Relaxed structures from a DFT study of Mn on Mo's site beside a vacancy of Te in free-standing monolayer 2H-MoTe2

They can include metastable forms and reference structures, such as a clean host or a free molecule. Learned potentials proposed many of the starting structures, and made any amorphous part.

A slab (MnMo35Te71, charge -2, net moment 3 μB), relaxed in rev-vdW-DF2:
107
Lattice="21.2289 0 0 -10.6145 18.3848 0 0 0 20" pbc="T T F"
Te 3.615 2.018 8.089
Te 17.612 2.018 8.087
Te -1.779 5.074 8.1
Te 1.781 5.075 8.103
Te -3.534 8.187 8.143
Te 3.533 8.187 8.145
Te -7.041 14.294 8.138
Te 7.038 14.295 8.138
Te 7.121 2.028 8.16
Te 10.613 2.034 8.214
Te 14.106 2.028 8.158
Te 8.843 5.11 8.177
Te 12.384 5.111 8.176
Te 7.073 8.176 8.176
Te 10.613 8.186 8.222
Te 14.154 8.177 8.174
Te -5.3 11.232 8.222
Te -1.759 11.22 8.166
Te 1.757 11.22 8.167
Te 5.298 11.233 8.222
Te 8.844 11.262 8.177
Te 12.383 11.262 8.177
Te -3.521 14.285 8.176
Te -0.001 14.279 8.207
Te 3.518 14.285 8.176
Te -1.754 17.344 8.169
Te 1.751 17.344 8.168
Te -8.805 17.423 8.184
Te -5.272 17.353 8.227
Te 5.269 17.353 8.225
Te 8.8 17.422 8.181
Te 5.273 5.097 8.281
Te 15.956 5.098 8.28
Te -0.001 8.088 8.291
Te 10.613 14.383 8.28
Mo 7.15 0.007 9.998
Mo 14.076 0.007 9.996
Mo 3.601 0.097 9.999
Mo 17.625 0.096 9.997
Te 0 1.896 10.009
Mo 5.36 2.944 10
Mo 15.867 2.943 9.998
Mo 8.833 3.075 9.998
Mo 12.393 3.075 9.997
Mo 2.199 3.241 10.004
Mo 19.03 3.242 10.002
Mo -0.001 5.908 10
Mo 10.613 6.105 9.997
Mo -3.417 6.221 9.998
Mo 3.421 6.221 10
Mo 7.115 6.159 9.998
Mo 14.112 6.16 9.997
Mo -1.835 9.213 9.997
Mo 1.832 9.213 9.998
Mo 5.292 9.154 9.997
Mo 8.812 9.229 9.996
Mo 12.415 9.229 9.995
Mo 15.935 9.152 9.996
Mo -0.001 12.214 9.997
Mo 10.613 12.248 9.995
Mo -7.092 12.293 9.995
Mo -3.49 12.261 9.996
Mo 3.489 12.261 9.996
Mo 7.089 12.294 9.995
Mo -5.295 15.26 9.996
Mo -1.777 15.321 9.996
Mo 1.775 15.321 9.996
Mo 5.292 15.261 9.995
Mo -8.684 15.367 9.995
Mo 8.682 15.368 9.995
Mn 10.61 17.674 9.996
Mo -0.001 18.339 9.997
Te 5.275 5.097 11.719
Te 15.955 5.099 11.715
Te -0.001 8.09 11.706
Te 10.613 14.383 11.71
Te 7.123 2.027 11.837
Te 10.614 2.033 11.78
Te 14.105 2.028 11.836
Te 8.844 5.111 11.818
Te 12.384 5.111 11.817
Te 7.074 8.178 11.819
Te 10.614 8.187 11.77
Te 14.153 8.177 11.818
Te -5.3 11.233 11.769
Te -1.759 11.221 11.827
Te 1.757 11.222 11.827
Te 5.299 11.234 11.77
Te 8.844 11.263 11.813
Te 12.382 11.262 11.813
Te -3.521 14.285 11.816
Te -0.001 14.28 11.785
Te 3.518 14.286 11.816
Te -1.753 17.344 11.825
Te 1.751 17.344 11.825
Te -8.805 17.421 11.81
Te -5.271 17.352 11.768
Te 5.268 17.352 11.767
Te 8.799 17.421 11.811
Te 3.619 2.015 11.913
Te 17.608 2.016 11.91
Te -1.781 5.077 11.9
Te 1.782 5.079 11.9
Te -3.535 8.188 11.851
Te 3.534 8.19 11.852
Te -7.041 14.294 11.853
Te 7.038 14.295 11.852

A slab (MnMo80Te161, charge -2, net moment 3 μB), relaxed in r2SCAN+rVV10:
242
Lattice="31.8562 0 0 -15.9281 27.5883 0 0 0 20" pbc="T T F"
Te 3.63 2.018 8.107
Te 28.241 2 8.132
Te -1.773 5.137 8.1
Te 1.774 5.113 8.119
Te 7.142 2.024 8.185
Te 10.644 2.035 8.214
Te 14.168 2.037 8.201
Te 17.692 2.037 8.202
Te 21.217 2.034 8.211
Te 24.726 2.022 8.188
Te 8.85 5.105 8.199
Te 12.392 5.108 8.204
Te 15.93 5.108 8.21
Te 19.469 5.107 8.205
Te 23.012 5.103 8.202
Te -3.539 8.215 8.17
Te 3.538 8.207 8.168
Te 7.073 8.172 8.199
Te 10.614 8.173 8.216
Te 14.159 8.176 8.205
Te 17.701 8.176 8.205
Te 21.245 8.173 8.215
Te 24.785 8.173 8.2
Te -5.305 11.249 8.219
Te 5.304 11.243 8.221
Te 8.846 11.241 8.202
Te 12.387 11.243 8.205
Te 15.929 11.245 8.209
Te 19.47 11.244 8.205
Te 23.011 11.243 8.203
Te -1.764 11.252 8.192
Te 1.764 11.25 8.192
Te -7.076 14.31 8.202
Te -3.537 14.311 8.2
Te -0.001 14.308 8.213
Te 3.536 14.308 8.2
Te 7.074 14.306 8.202
Te 10.616 14.308 8.21
Te 14.159 14.313 8.205
Te 17.698 14.314 8.205
Te 21.239 14.311 8.21
Te -8.843 17.373 8.203
Te -5.304 17.369 8.207
Te -1.768 17.369 8.201
Te 1.766 17.368 8.201
Te 5.3 17.365 8.207
Te 8.839 17.367 8.203
Te 12.386 17.378 8.204
Te 15.928 17.389 8.213
Te 19.469 17.382 8.203
Te -10.606 20.439 8.214
Te -7.064 20.43 8.199
Te -3.531 20.428 8.202
Te -0.001 20.427 8.204
Te 3.528 20.426 8.202
Te 7.059 20.423 8.2
Te 10.6 20.428 8.211
Te 14.154 20.457 8.205
Te 17.701 20.461 8.205
Te -12.344 23.494 8.165
Te -8.818 23.494 8.204
Te -5.288 23.489 8.206
Te -1.762 23.489 8.2
Te 1.761 23.489 8.201
Te 5.284 23.485 8.204
Te 8.811 23.483 8.205
Te 12.333 23.477 8.168
Te -7.034 26.55 8.191
Te 7.036 26.548 8.196
Te 10.551 26.538 8.21
Te -14.116 26.612 8.216
Te -10.567 26.56 8.233
Te -3.518 26.554 8.2
Te 0.001 26.556 8.205
Te 3.52 26.553 8.201
Te 14.074 26.576 8.194
Te 5.272 5.096 8.287
Te 26.59 5.099 8.281
Te 0.003 8.133 8.29
Te 15.93 23.567 8.27
Mo 28.201 0.021 9.999
Mo 3.624 0.089 10
Te 0.004 1.926 10.002
Mo 5.374 2.951 10
Mo 26.492 2.964 9.999
Mo 8.875 3.065 9.999
Mo 12.415 3.064 9.999
Mo 15.93 3.057 9.999
Mo 19.449 3.063 9.999
Mo 22.985 3.059 9.999
Mo 2.223 3.277 10.001
Mo 29.655 3.325 10
Mo -0.004 5.975 10
Mo 7.109 6.148 9.999
Mo 10.621 6.119 9.999
Mo 14.159 6.134 9.999
Mo 17.702 6.133 9.999
Mo 21.24 6.119 9.999
Mo 24.757 6.147 9.999
Mo -3.434 6.238 10
Mo 3.433 6.233 10
Mo -5.302 9.193 9.999
Mo -1.824 9.237 10
Mo 1.828 9.236 10
Mo 5.301 9.185 9.999
Mo 8.835 9.205 9.999
Mo 12.394 9.202 9.999
Mo 15.93 9.197 9.999
Mo 19.466 9.202 9.999
Mo 23.022 9.205 9.999
Mo -7.087 12.276 9.999
Mo -3.519 12.28 9.999
Mo 0 12.259 9.999
Mo 3.518 12.278 9.999
Mo 7.086 12.272 9.999
Mo 10.616 12.26 9.999
Mo 14.156 12.269 9.999
Mo 17.702 12.27 9.999
Mo 21.24 12.263 9.999
Mo -8.84 15.334 9.999
Mo -5.306 15.326 9.999
Mo -1.776 15.336 9.999
Mo 1.775 15.334 9.999
Mo 5.303 15.322 9.999
Mo 8.838 15.329 9.999
Mo 12.39 15.335 9.999
Mo 15.928 15.334 9.999
Mo 19.466 15.338 9.999
Mo -10.612 18.387 9.999
Mo -7.072 18.393 9.999
Mo -3.53 18.391 9.999
Mo -0.001 18.386 9.999
Mo 3.528 18.388 9.999
Mo 7.069 18.387 9.999
Mo 10.608 18.381 9.999
Mo 14.147 18.409 9.999
Mo 17.708 18.412 9.999
Mo -5.295 21.443 9.999
Mo 1.764 21.449 9.999
Mo 5.292 21.441 9.999
Mo 8.815 21.441 9.999
Mo -12.376 21.477 9.999
Mo -8.818 21.451 9.999
Mo -1.766 21.451 9.999
Mo 12.368 21.462 9.999
Mo 15.927 21.46 9.999
Mo -14.017 24.537 9.999
Mo -10.597 24.479 9.999
Mo -7.047 24.518 9.999
Mo -3.517 24.513 9.999
Mo 0 24.509 9.999
Mo 3.518 24.511 9.999
Mo 7.042 24.51 9.999
Mo 10.585 24.478 9.999
Mo 14.012 24.515 9.999
Mn 15.892 26.917 9.998
Mo -8.758 27.583 9.999
Mo -5.277 27.564 9.999
Mo -1.761 27.582 9.999
Mo 1.763 27.581 9.999
Mo 5.278 27.567 9.999
Mo 8.775 27.572 9.999
Te 5.272 5.097 11.713
Te 26.59 5.099 11.718
Te 0.003 8.133 11.709
Te 15.93 23.567 11.728
Te 7.143 2.023 11.814
Te 10.645 2.034 11.784
Te 14.169 2.037 11.797
Te 17.692 2.037 11.796
Te 21.217 2.034 11.787
Te 24.725 2.021 11.81
Te 8.85 5.105 11.799
Te 12.393 5.108 11.793
Te 15.93 5.108 11.788
Te 19.469 5.107 11.793
Te 23.012 5.103 11.796
Te -3.539 8.216 11.829
Te 3.538 8.208 11.831
Te 7.073 8.172 11.8
Te 10.614 8.173 11.782
Te 14.159 8.176 11.793
Te 17.701 8.176 11.792
Te 21.245 8.173 11.783
Te 24.785 8.173 11.798
Te -5.305 11.249 11.779
Te 5.304 11.244 11.778
Te 8.846 11.241 11.796
Te 12.388 11.243 11.793
Te 15.929 11.245 11.788
Te 19.47 11.244 11.792
Te 23.011 11.243 11.795
Te -1.764 11.252 11.807
Te 1.764 11.251 11.807
Te -7.077 14.311 11.796
Te -3.537 14.311 11.797
Te -0.001 14.308 11.785
Te 3.536 14.308 11.798
Te 7.074 14.306 11.796
Te 10.616 14.308 11.787
Te 14.159 14.313 11.792
Te 17.698 14.314 11.792
Te 21.239 14.311 11.787
Te -8.843 17.373 11.794
Te -5.304 17.369 11.79
Te -1.768 17.369 11.797
Te 1.766 17.368 11.797
Te 5.3 17.365 11.791
Te 8.839 17.367 11.794
Te 12.386 17.378 11.793
Te 15.928 17.389 11.784
Te 19.469 17.382 11.794
Te -10.606 20.439 11.783
Te -7.064 20.43 11.798
Te -3.531 20.428 11.796
Te -0.001 20.427 11.793
Te 3.528 20.426 11.796
Te 7.059 20.423 11.798
Te 10.6 20.428 11.786
Te 14.154 20.457 11.792
Te 17.701 20.461 11.792
Te -12.344 23.493 11.832
Te -8.818 23.493 11.793
Te -5.287 23.489 11.791
Te -1.762 23.489 11.797
Te 1.761 23.489 11.797
Te 5.284 23.485 11.793
Te 8.811 23.483 11.793
Te 12.333 23.477 11.83
Te -7.034 26.549 11.806
Te 7.036 26.547 11.801
Te 10.551 26.538 11.788
Te -14.116 26.612 11.782
Te -10.567 26.559 11.766
Te -3.518 26.554 11.797
Te 0.001 26.556 11.792
Te 3.52 26.553 11.797
Te 14.075 26.576 11.804
Te 3.631 2.017 11.894
Te 28.24 1.999 11.867
Te -1.773 5.138 11.9
Te 1.774 5.114 11.883
